Crystal record: PbZrSn2O7 (P21/m)

PbZrSn2O7 was derived from PbZr3O7 (P21/m; itself a constructed crystal) by replacing 66.7% of the Zr by Hf in an ordered pattern, then replacing Hf by Sn.

Method
Structure relaxed by HSE06 in the program VASP. Relaxed separately: r2SCAN (VASP) and the machine-learned potential MACE-MPA-0.

Computing times, on virtual CPUs of a shared Intel Xeon server
Method | k-points | One run
HSE06 (VASP) | 2×3×1 | 6.2 min on 16 CPUs
r2SCAN (VASP) | 3×5×2 | 7.4 min on 2 CPUs
r2SCAN+rVV10 (VASP) | 3×5×2 | 6.7 min on 2 CPUs
MS0 (VASP) | 3×5×2 | 4.9 min on 4 CPUs
sX-LDA (VASP) | 2×3×1 | 4.6 min on 16 CPUs
MACE-MPA-0 | n/a | under 1 s on 1 CPU
One run is the wall time to compute the 22-atom cell from scratch, at fixed geometry with those k-points, plus any analysis of its bands, orbitals and charges, which differs between methods. Semilocal runs correct the energies, forces and stresses of HSE06 (VASP) for a coarse k-mesh, and a single run's time leaves them out.

Spin-orbit coupling is left out of the properties listed below, though the crystal holds Pb. The HSE06 k-mesh is coarse, which can put its gap about 0.1 eV off.

Structure
data_PbZrSn2O7
_symmetry_space_group_name_H-M 'P21/m'
_symmetry_Int_Tables_number 11
_cell_length_a 6.983
_cell_length_b 3.986
_cell_length_c 11.472
_cell_angle_alpha 90
_cell_angle_beta 98.67
_cell_angle_gamma 90
loop_
_atom_site_label
_atom_site_fract_x
_atom_site_fract_y
_atom_site_fract_z
O1 0.9432 0.25 0.1475
O2 0.1602 0.75 0.5594
O3 0.2396 0.75 0.0978
O4 0.5444 0.25 0.2131
O5 0.4739 0.25 0.5696
O6 0.6306 0.75 0.0183
O7 0.2549 0.25 0.3274
Sn1 0.6758 0.25 0.0701
Sn2 0.5468 0.25 0.3953
Zr1 0.2264 0.25 0.1525
Pb1 0.0109 0.75 0.3681

Stability
At 0 K, MACE-MPA-0 finds no imaginary vibration in a supercell of 44 atoms.

Properties
Property | HSE06 | r2SCAN | MACE-MPA-0
Band gap (eV) | 3.68 | 2.83 | n/a
Formation energy (eV/atom) | −2.082 | −2.241 | −2.130
Volume per atom (Å³) | 14.35 | 14.42 | 14.90
Bulk modulus (GPa) | n/a | n/a | 108
Harmonic-mean electron mass (m_e) | n/a | 0.759 | n/a
Harmonic-mean hole mass (m_e) | n/a | 1.90 | n/a

In HSE06 the gap is indirect; the conduction edge is mainly Sn s, O p and O s.